Relaxed structures from a DFT study of P on W's site at the 1/2⟨111⟩ 71° mixed dislocation in W (Im-3m)

They can include metastable forms and reference structures, such as a clean host or a free molecule. Learned potentials proposed many of the starting structures, and made any amorphous part.

The defect in the dipole's cell (PW608), relaxed in PBEsol with the first 414 atoms held:
609
Lattice="37.532 0 -0.4553 1.2473 31.2353 0.4388 0 0 8.1959" pbc="T T T"
W 36.922 8.81 -0.157
W 33.022 10.916 -0.154
W 36.726 13.341 -0.213
W 25.342 1.913 -0.13
W 33.29 2.059 -0.055
W 29.279 4.149 -0.1
W 21.42 4.219 -0.142
W 37.208 4.397 -0.07
W 25.363 6.362 -0.116
W 33.159 6.452 -0.11
W 17.566 6.561 -0.118
W 29.231 8.595 -0.12
W 21.526 8.669 -0.101
W 25.385 10.83 -0.106
W 17.797 11.057 -0.054
W 37.399 0.061 0.01
W 13.908 8.953 -0.039
W 6.756 9.249 0.12
W 10.371 11.446 0.058
W 6.653 13.708 0.131
W 2.994 11.273 0.212
W 3.523 6.744 0.343
W 3.838 2.419 0.469
W 7.911 0.322 0.568
W 7.907 4.784 0.565
W 15.943 0.062 0.672
W 20.04 2.066 0.737
W 11.978 2.424 0.666
W 35.546 11.012 0.735
W 27.98 1.911 0.811
W 24.043 4.155 0.781
W 31.907 4.207 0.823
W 16.131 4.413 0.751
W 27.957 6.356 0.797
W 20.171 6.474 0.792
W 35.771 6.537 0.798
W 12.288 6.76 0.789
W 24.091 8.611 0.802
W 31.803 8.641 0.783
W 16.423 8.842 0.838
W 27.934 10.818 0.79
W 20.313 10.959 0.836
W 35.968 2.169 0.872
W 12.826 11.303 0.92
W 16.62 13.393 0.892
W 9.076 9.259 1.008
W 9.16 13.718 0.997
W 12.926 15.843 0.955
W 9.161 18.182 1.005
W 5.337 20.39 1.029
W 12.977 20.359 0.983
W 1.452 22.523 1.033
W 9.16 22.655 1.008
W 13.052 24.835 1.013
W 5.264 24.85 1.003
W 1.271 26.945 0.972
W 9.16 27.111 1.008
W 5.193 29.272 0.968
W 13.122 29.267 1.047
W 5.451 11.428 1.072
W 1.678 13.475 1.123
W 5.385 15.907 1.051
W 1.591 18.018 1.079
W 1.912 8.925 1.174
W 2.36 4.516 1.311
W 6.277 6.861 1.318
W 33.258 31.059 1.315
W 2.561 0.18 1.399
W 6.558 2.53 1.437
W 37.383 29.07 1.386
W 10.575 0.283 1.526
W 37.806 20.226 1.523
W 37.581 24.701 1.46
W 14.682 2.297 1.61
W 10.719 4.663 1.593
W 34.229 13.221 1.635
W 37.92 15.684 1.569
W 22.698 1.971 1.667
W 30.627 1.967 1.747
W 26.66 4.128 1.707
W 18.784 4.309 1.671
W 34.549 4.293 1.742
W 22.768 6.404 1.702
W 30.556 6.389 1.712
W 14.949 6.658 1.708
W 26.66 8.584 1.707
W 18.968 8.748 1.732
W 34.368 8.715 1.682
W 30.483 10.849 1.685
W 22.843 10.88 1.731
W 11.452 9.096 1.848
W 15.3 11.17 1.795
W 19.111 13.28 1.779
W 15.421 15.735 1.838
W 7.911 11.514 1.931
W 11.654 13.638 1.864
W 7.902 15.95 1.929
W 11.69 18.141 1.892
W 15.507 20.279 1.878
W 7.886 20.421 1.924
W 4.017 22.598 1.932
W 11.729 22.629 1.912
W 15.649 24.765 1.923
W 7.863 24.883 1.917
W 3.912 27.032 1.891
W 11.777 27.084 1.933
W 7.839 29.327 1.903
W 4.376 9.074 2.019
W 4.16 13.613 1.998
W 4.102 18.114 1.963
W 15.78 29.173 1.978
W 19.877 31.177 2.043
W 0.517 11.131 2.072
W 0.861 6.637 2.158
W 35.952 31.177 2.249
W 5.245 0.282 2.342
W 1.129 2.289 2.257
W 5.096 4.655 2.27
W 9.261 2.533 2.429
W 13.256 0.18 2.469
W 17.369 2.176 2.541
W 9.531 6.867 2.54
W 36.726 13.341 2.519
W 25.342 1.913 2.602
W 29.279 4.149 2.632
W 21.42 4.219 2.59
W 13.451 4.529 2.555
W 25.363 6.362 2.616
W 33.159 6.452 2.622
W 17.566 6.561 2.614
W 29.231 8.595 2.612
W 21.526 8.669 2.631
W 36.922 8.81 2.575
W 25.385 10.83 2.626
W 33.022 10.916 2.578
W 37.399 0.061 2.742
W 33.29 2.059 2.677
W 37.208 4.397 2.662
W 13.908 8.953 2.693
W 17.797 11.057 2.678
W 14.137 13.515 2.74
W 10.371 11.446 2.79
W 10.42 15.925 2.807
W 14.206 18.062 2.78
W 6.628 18.173 2.849
W 10.435 20.409 2.82
W 6.588 22.644 2.835
W 14.294 22.57 2.815
W 2.66 24.786 2.824
W 10.456 24.877 2.831
W 6.541 27.09 2.815
W 2.529 29.18 2.769
W 10.478 29.326 2.844
W 6.756 9.249 2.852
W 2.994 11.273 2.944
W 6.653 13.708 2.863
W 2.88 15.809 2.904
W 2.798 20.323 2.869
W 14.401 27.02 2.856
W 3.523 6.744 3.075
W 3.838 2.419 3.201
W 7.911 0.322 3.3
W 7.907 4.784 3.297
W 15.943 0.062 3.404
W 11.978 2.424 3.398
W 27.98 1.911 3.543
W 20.04 2.066 3.469
W 24.043 4.155 3.513
W 16.131 4.413 3.483
W 27.957 6.356 3.529
W 20.171 6.474 3.524
W 35.771 6.537 3.53
W 12.288 6.76 3.521
W 24.091 8.611 3.534
W 31.803 8.641 3.515
W 27.934 10.818 3.522
W 35.546 11.012 3.467
W 35.968 2.169 3.604
W 31.907 4.207 3.555
W 16.423 8.842 3.57
W 20.313 10.959 3.568
W 16.62 13.393 3.624
W 9.076 9.259 3.741
W 12.826 11.303 3.652
W 9.16 13.718 3.729
W 12.926 15.843 3.687
W 9.161 18.182 3.737
W 12.977 20.359 3.715
W 9.16 22.655 3.74
W 13.052 24.835 3.745
W 5.264 24.85 3.735
W 1.271 26.945 3.704
W 9.16 27.111 3.74
W 5.193 29.272 3.7
W 5.451 11.428 3.804
W 5.385 15.907 3.783
W 1.591 18.018 3.811
W 5.337 20.39 3.761
W 1.452 22.523 3.765
W 13.122 29.267 3.779
W 1.912 8.925 3.906
W 1.678 13.475 3.855
W 2.36 4.516 4.043
W 6.277 6.861 4.05
W 33.258 31.059 4.047
W 2.561 0.18 4.131
W 37.383 29.07 4.118
W 6.558 2.53 4.169
W 37.581 24.701 4.192
W 10.576 0.283 4.258
W 14.682 2.297 4.342
W 10.719 4.663 4.325
W 37.92 15.684 4.301
W 37.806 20.226 4.255
W 22.698 1.971 4.399
W 26.66 4.128 4.439
W 18.784 4.309 4.403
W 22.768 6.404 4.434
W 30.556 6.389 4.444
W 14.949 6.658 4.44
W 26.66 8.584 4.439
W 34.368 8.715 4.414
W 30.483 10.849 4.417
W 34.229 13.221 4.367
W 30.627 1.967 4.479
W 34.549 4.293 4.474
W 18.968 8.748 4.464
W 22.843 10.88 4.463
W 15.3 11.17 4.526
W 19.111 13.28 4.511
W 11.452 9.096 4.58
W 11.655 13.638 4.596
W 15.421 15.735 4.57
W 11.69 18.141 4.624
W 15.507 20.279 4.61
W 11.729 22.629 4.644
W 7.863 24.883 4.649
W 3.912 27.032 4.623
W 7.839 29.327 4.635
W 7.911 11.514 4.663
W 4.16 13.613 4.73
W 7.902 15.95 4.661
W 4.102 18.114 4.695
W 7.886 20.421 4.656
W 4.017 22.598 4.664
W 15.649 24.765 4.655
W 11.777 27.084 4.665
W 15.78 29.173 4.71
W 4.376 9.074 4.751
W 0.517 11.131 4.804
W 19.877 31.177 4.775
W 0.861 6.637 4.89
W 1.129 2.289 4.989
W 5.096 4.655 5.002
W 35.952 31.177 4.981
W 5.245 0.282 5.074
W 13.256 0.18 5.201
W 9.261 2.533 5.161
W 25.342 1.913 5.334
W 17.369 2.176 5.273
W 21.42 4.219 5.322
W 13.451 4.529 5.287
W 25.363 6.362 5.348
W 17.566 6.561 5.346
W 9.53 6.866 5.272
W 29.231 8.595 5.344
W 36.922 8.81 5.307
W 33.022 10.916 5.31
W 36.726 13.341 5.251
W 33.29 2.059 5.409
W 29.279 4.149 5.364
W 37.207 4.397 5.394
W 33.159 6.452 5.354
W 21.526 8.669 5.363
W 13.908 8.953 5.425
W 25.385 10.83 5.358
W 17.797 11.057 5.41
W 37.399 0.061 5.474
W 10.371 11.446 5.522
W 14.137 13.515 5.472
W 10.42 15.925 5.539
W 14.206 18.062 5.511
W 14.294 22.57 5.547
W 6.541 27.09 5.547
W 2.529 29.18 5.501
W 6.756 9.249 5.584
W 6.653 13.708 5.595
W 2.88 15.809 5.636
W 6.628 18.173 5.581
W 2.798 20.323 5.601
W 10.435 20.409 5.552
W 6.588 22.644 5.567
W 2.66 24.786 5.556
W 10.456 24.877 5.563
W 14.401 27.02 5.588
W 10.478 29.326 5.576
W 2.994 11.273 5.676
W 3.523 6.744 5.807
W 3.838 2.419 5.933
W 7.911 0.322 6.032
W 7.907 4.784 6.029
W 15.943 0.062 6.136
W 11.978 2.424 6.13
W 20.04 2.066 6.201
W 24.043 4.155 6.245
W 16.131 4.413 6.215
W 31.803 8.641 6.246
W 35.546 11.012 6.199
W 27.98 1.911 6.275
W 35.968 2.169 6.336
W 31.907 4.207 6.287
W 27.957 6.356 6.261
W 20.171 6.474 6.256
W 35.771 6.537 6.262
W 12.288 6.76 6.253
W 24.091 8.611 6.266
W 16.423 8.842 6.302
W 27.934 10.818 6.254
W 20.313 10.959 6.3
W 12.826 11.303 6.384
W 16.62 13.393 6.356
W 12.926 15.843 6.419
W 12.977 20.359 6.447
W 1.271 26.945 6.436
W 5.193 29.272 6.432
W 9.076 9.26 6.472
W 5.451 11.428 6.536
W 9.16 13.718 6.46
W 5.385 15.907 6.515
W 1.591 18.018 6.543
W 9.161 18.182 6.469
W 5.337 20.39 6.493
W 1.452 22.523 6.497
W 9.16 22.655 6.472
W 13.052 24.835 6.477
W 5.264 24.85 6.467
W 9.16 27.111 6.472
W 13.122 29.267 6.511
W 1.912 8.925 6.638
W 1.678 13.475 6.587
W 2.36 4.516 6.775
W 6.277 6.861 6.782
W 33.258 31.059 6.779
W 2.561 0.18 6.863
W 6.558 2.53 6.901
W 37.581 24.701 6.924
W 37.383 29.07 6.85
W 10.575 0.283 6.99
W 37.92 15.684 7.033
W 37.806 20.226 6.987
W 22.698 1.971 7.132
W 14.682 2.297 7.074
W 18.784 4.309 7.135
W 10.719 4.663 7.057
W 34.368 8.715 7.146
W 30.483 10.849 7.149
W 34.229 13.221 7.099
W 30.627 1.967 7.211
W 26.66 4.128 7.171
W 34.549 4.293 7.206
W 22.768 6.404 7.166
W 30.556 6.389 7.176
W 14.949 6.658 7.172
W 26.66 8.584 7.171
W 18.968 8.748 7.196
W 22.843 10.88 7.195
W 19.111 13.28 7.243
W 11.452 9.096 7.312
W 15.3 11.17 7.259
W 11.654 13.638 7.328
W 15.421 15.735 7.302
W 15.507 20.279 7.342
W 7.911 11.514 7.395
W 7.902 15.95 7.393
W 4.102 18.114 7.427
W 11.69 18.141 7.356
W 7.886 20.421 7.388
W 4.017 22.598 7.396
W 11.729 22.629 7.376
W 15.649 24.765 7.387
W 7.863 24.883 7.381
W 3.912 27.032 7.355
W 11.777 27.084 7.397
W 15.78 29.173 7.442
W 7.839 29.327 7.367
W 4.376 9.074 7.483
W 0.517 11.131 7.536
W 4.16 13.613 7.462
W 19.877 31.177 7.507
W 0.861 6.637 7.622
W 1.129 2.289 7.721
W 5.096 4.655 7.734
W 35.952 31.177 7.713
W 5.245 0.282 7.806
W 13.256 0.18 7.933
W 9.261 2.532 7.893
W 17.369 2.176 8.005
W 13.451 4.529 8.019
W 9.531 6.866 8.004
W 14.137 13.515 8.204
W 14.206 18.062 8.244
W 2.529 29.18 8.234
W 10.42 15.925 8.271
W 6.628 18.173 8.313
W 2.798 20.323 8.333
W 10.435 20.409 8.284
W 6.588 22.644 8.299
W 14.294 22.57 8.279
W 2.66 24.786 8.288
W 10.456 24.877 8.295
W 14.401 27.02 8.32
W 6.541 27.09 8.279
W 10.478 29.326 8.308
W 2.88 15.809 8.368
W 29.193 13.068 -0.136
W 21.613 13.176 -0.066
W 26.368 24.281 0.151
W 22.39 26.698 0.164
W 22.569 31.054 0.245
W 26.567 28.69 0.289
W 30.73 26.588 0.45
W 30.574 30.956 0.372
W 34.692 28.951 0.457
W 35.292 20.115 0.64
W 34.957 24.601 0.554
W 31.718 13.128 0.75
W 35.43 15.558 0.688
W 31.655 17.64 0.713
W 31.378 22.186 0.674
W 24.13 13.098 0.821
W 27.919 15.289 0.783
W 24.17 17.605 0.842
W 27.897 19.714 0.795
W 20.4 15.506 0.875
W 16.71 17.961 0.934
W 20.524 20.071 0.916
W 24.374 22.131 0.883
W 16.855 22.492 0.982
W 20.887 24.579 1.007
W 17.041 26.929 1.044
W 25.133 26.542 1.12
W 21.15 28.936 1.107
W 25.247 30.951 1.19
W 29.263 28.708 1.28
W 29.531 24.373 1.398
W 33.461 26.724 1.403
W 33.879 22.321 1.532
W 34.135 17.773 1.59
W 30.352 19.831 1.632
W 26.659 13.058 1.709
W 30.434 15.339 1.661
W 26.66 17.515 1.716
W 26.72 21.959 1.695
W 22.893 15.394 1.758
W 19.202 17.847 1.821
W 22.992 19.927 1.79
W 19.406 22.398 1.874
W 23.548 24.469 1.936
W 19.699 26.823 1.965
W 27.921 26.447 2.149
W 23.856 28.8 2.052
W 27.908 30.914 2.147
W 31.982 28.822 2.246
W 36.144 26.841 2.329
W 36.42 22.429 2.413
W 32.297 24.495 2.373
W 32.938 15.436 2.539
W 36.623 17.901 2.471
W 32.808 19.981 2.498
W 29.192 13.067 2.595
W 25.398 15.314 2.636
W 29.162 17.539 2.577
W 25.44 19.776 2.649
W 29.031 21.991 2.582
W 21.614 13.177 2.666
W 17.91 15.621 2.722
W 21.688 17.724 2.704
W 18.025 20.185 2.767
W 21.924 22.283 2.75
W 18.261 24.677 2.832
W 26.313 24.354 2.915
W 22.391 26.697 2.899
W 18.456 29.06 2.906
W 26.564 28.698 3.021
W 22.57 31.053 2.978
W 30.575 30.958 3.104
W 30.726 26.583 3.176
W 34.692 28.951 3.188
W 34.957 24.602 3.286
W 35.43 15.558 3.421
W 31.65 17.639 3.446
W 35.294 20.114 3.372
W 31.407 22.176 3.422
W 31.717 13.129 3.482
W 27.92 15.291 3.517
W 27.903 19.717 3.517
W 24.13 13.097 3.554
W 20.399 15.505 3.608
W 24.167 17.6 3.582
W 24.356 22.124 3.601
W 16.71 17.961 3.667
W 20.524 20.072 3.651
W 16.858 22.492 3.715
W 20.885 24.577 3.74
W 17.041 26.929 3.776
W 21.147 28.936 3.839
W 25.128 26.549 3.864
W 25.248 30.952 3.922
W 29.262 28.706 4.01
W 29.55 24.377 4.135
W 33.462 26.725 4.135
W 34.134 17.772 4.322
W 33.89 22.318 4.267
W 26.66 13.057 4.44
W 30.436 15.336 4.392
W 26.66 17.511 4.446
W 30.352 19.828 4.374
W 26.718 21.944 4.41
W 22.894 15.395 4.49
W 22.992 19.934 4.526
W 19.202 17.848 4.553
W 19.409 22.397 4.609
W 23.559 24.459 4.674
W 19.699 26.823 4.697
W 23.856 28.802 4.785
W 27.922 26.442 4.889
W 27.91 30.914 4.879
W 31.982 28.823 4.977
W 36.423 22.429 5.146
W 32.301 24.497 5.102
W 36.145 26.841 5.061
W 36.623 17.901 5.203
W 32.809 19.98 5.233
W 29.193 13.068 5.328
W 32.937 15.438 5.272
W 29.158 17.543 5.316
W 29.01 22.012 5.322
W 21.613 13.178 5.399
W 25.4 15.311 5.371
W 21.683 17.725 5.438
W 25.444 19.77 5.375
W 17.91 15.621 5.455
W 18.027 20.186 5.5
W 21.941 22.287 5.493
W 18.262 24.677 5.564
W 22.391 26.698 5.63
W 18.456 29.06 5.638
W 26.359 24.315 5.652
W 22.57 31.053 5.711
W 26.566 28.698 5.753
W 30.574 30.957 5.836
W 30.737 26.592 5.906
W 34.692 28.951 5.92
W 34.956 24.601 6.02
W 35.293 20.114 6.105
W 31.718 13.127 6.214
W 27.919 15.29 6.248
W 35.43 15.558 6.152
W 31.651 17.642 6.179
W 31.399 22.181 6.153
W 24.13 13.098 6.286
W 20.399 15.505 6.34
W 24.163 17.595 6.311
W 27.886 19.739 6.253
W 16.71 17.961 6.399
W 20.529 20.074 6.383
W 24.463 22.15 6.361
W 16.855 22.491 6.446
W 20.889 24.578 6.472
W 17.04 26.929 6.507
W 25.137 26.543 6.592
W 21.148 28.936 6.57
W 29.263 28.706 6.744
W 25.249 30.951 6.654
W 29.593 24.387 6.866
W 33.463 26.725 6.867
W 33.885 22.32 6.999
W 30.434 15.34 7.123
W 34.134 17.774 7.054
W 30.34 19.839 7.106
P 26.729 21.946 7.077
W 26.659 13.057 7.173
W 22.895 15.397 7.224
W 26.658 17.523 7.18
W 19.203 17.849 7.284
W 23.01 19.945 7.255
W 19.409 22.399 7.339
W 23.566 24.467 7.4
W 19.7 26.823 7.429
W 23.858 28.799 7.517
W 27.932 26.442 7.613
W 27.909 30.914 7.612
W 31.983 28.822 7.71
W 32.297 24.496 7.839
W 36.145 26.841 7.794
W 36.623 17.901 7.936
W 36.422 22.429 7.878
W 32.938 15.437 8.003
W 29.165 17.536 8.042
W 32.804 19.985 7.963
W 28.91 22.035 8.017
W 25.4 15.314 8.102
W 25.463 19.812 8.106
W 17.911 15.621 8.187
W 21.686 17.726 8.167
W 18.027 20.185 8.231
W 21.929 22.286 8.212
W 18.261 24.678 8.295
W 18.456 29.061 8.37
